Relaxed structures: Pm-3m AuZn(110) on I4/mmm CaO2(001)

3 cells of AuZn(110) on 4 of CaO2(001), with [1-10] along [110]; the film is strained by +4.2% and −1.7% in the plane and −0.1% along its normal. The learned potential PET-MAD placed the film on the substrate, for up to three pairs of terminations. DFT then relaxed up to 6 Å on each side of the interface, with the rest of the substrate held and the rest of the film rigid, and the same atoms of each slab alone.

The interface (18 Au, 24 Ca, 48 O and 18 Zn atoms), relaxed in r2SCAN+rVV10:
108
Lattice="3.2731 3.2731 0 -6.5462 6.5462 0 0 0 44.8" pbc="T T F"
O -0.003 3.264 6.613
O -3.276 6.537 6.613
O -0.002 6.537 6.613
O -3.276 9.81 6.613
Ca -1.639 4.902 7.435
Ca 1.634 4.902 7.435
Ca -4.912 8.175 7.435
Ca -1.639 8.175 7.435
O 0 3.267 8.122
O -3.273 6.54 8.122
O 0 6.54 8.122
O -3.273 9.813 8.122
O 1.622 1.641 9.975
O -1.651 4.914 9.975
O 1.622 4.914 9.975
O -1.651 8.188 9.975
Ca -0.01 3.274 10.736
Ca 3.264 3.274 10.736
Ca -3.283 6.547 10.736
Ca -0.01 6.547 10.736
O -1.637 1.637 11.472
O 1.637 1.637 11.472
O -4.91 4.91 11.472
O -1.637 4.91 11.472
O 0 0 13.286
O -3.273 3.273 13.286
O 0 3.273 13.286
O -3.273 6.546 13.286
Ca -1.637 1.637 14.037
Ca 1.637 1.637 14.037
Ca -4.91 4.91 14.037
Ca -1.637 4.91 14.037
O 0 0 14.789
O -3.273 3.273 14.789
O 0 3.273 14.789
O -3.273 6.546 14.789
O -1.637 1.637 16.602
O 1.637 1.637 16.602
O -4.91 4.91 16.602
O -1.637 4.91 16.602
Ca 0 0 17.354
Ca -3.273 3.273 17.354
Ca 0 3.273 17.354
Ca -3.273 6.546 17.354
O -1.637 1.637 18.106
O 1.637 1.637 18.106
O -4.91 4.91 18.106
O -1.637 4.91 18.106
O 0 0 19.919
O -3.273 3.273 19.919
O 0 3.273 19.919
O -3.273 6.546 19.919
Ca -1.626 4.909 20.491
Ca -4.875 8.158 20.533
Ca -1.605 1.626 20.707
Ca -1.616 8.146 21.038
O -3.2 3.238 21.411
O 0.045 3.267 21.393
O -6.512 6.543 21.406
O -3.207 6.468 21.416
O 1.592 4.91 23.119
O -4.92 8.119 23.182
O -1.7 4.905 23.437
O -1.666 8.136 23.468
Ca 0.029 3.244 23.731
Ca -3.274 9.794 23.818
Ca -3.332 6.538 23.859
Ca -0.013 6.531 23.873
O -1.511 1.663 24.623
O 1.635 1.759 24.706
O -1.241 4.799 24.894
O -3.613 6.024 26.133
Zn -2.016 5.158 26.821
Zn -4.508 7.604 26.819
Zn 0.041 2.986 27.133
Au 2.706 3.62 27.306
Au 0.628 5.748 27.337
Au -1.691 7.94 27.455
Au -1.032 4.221 29.246
Au 1.17 2.032 29.375
Au -3.088 6.526 29.425
Zn -3.672 3.716 29.463
Zn 1.717 4.738 29.545
Zn -5.899 5.948 29.49
Au -2.314 2.953 31.621
Zn 0.387 3.49 31.556
Au -4.434 5.167 31.624
Zn -1.707 5.664 31.568
Zn -3.928 7.874 31.597
Au -0.144 0.728 31.674
Zn -1.399 1.666 33.797
Au 1.329 2.212 33.797
Zn -3.581 3.848 33.797
Au -0.853 4.394 33.797
Zn -5.763 6.03 33.797
Au -3.036 6.576 33.797
Au -0.305 0.576 35.971
Au -2.488 2.759 35.971
Zn 0.237 3.305 36.009
Au -4.67 4.941 35.971
Zn -1.945 5.488 36.009
Zn -4.127 7.67 36.009
Zn -1.398 1.667 38.246
Au 1.33 2.214 38.187
Zn -3.58 3.849 38.246
Au -0.853 4.396 38.187
Zn -5.762 6.031 38.246
Au -3.035 6.578 38.187

The strained slab of Pm-3m AuZn(110) alone (18 Au and 18 Zn atoms), relaxed in r2SCAN+rVV10:
36
Lattice="3.2731 3.2731 0 -6.5462 6.5462 0 0 0 25.6" pbc="T T F"
Au -0.229 0.642 7.3
Au -2.414 2.821 7.293
Zn 0.309 3.373 7.293
Au -4.595 5.004 7.3
Zn -1.864 5.544 7.291
Zn -4.05 7.733 7.292
Zn -1.261 1.796 9.439
Zn -3.439 3.975 9.44
Zn -5.626 6.156 9.442
Au 1.467 2.341 9.542
Au -2.896 6.701 9.54
Au -0.712 4.525 9.552
Au -0.071 0.8 11.667
Au -2.254 2.98 11.669
Zn 0.496 3.545 11.728
Au -4.434 5.164 11.666
Zn -1.691 5.732 11.728
Zn -3.869 7.912 11.724
Zn -1.404 1.649 13.888
Au 1.324 2.194 13.888
Zn -3.586 3.831 13.888
Au -0.858 4.376 13.888
Zn -5.768 6.013 13.888
Au -3.04 6.558 13.888
Au -0.31 0.559 16.062
Au -2.492 2.741 16.062
Zn 0.233 3.288 16.1
Au -4.675 4.923 16.062
Zn -1.95 5.47 16.1
Zn -4.132 7.652 16.1
Zn -1.403 1.649 18.337
Au 1.325 2.196 18.278
Zn -3.585 3.831 18.337
Au -0.857 4.378 18.278
Zn -5.767 6.013 18.337
Au -3.039 6.56 18.278
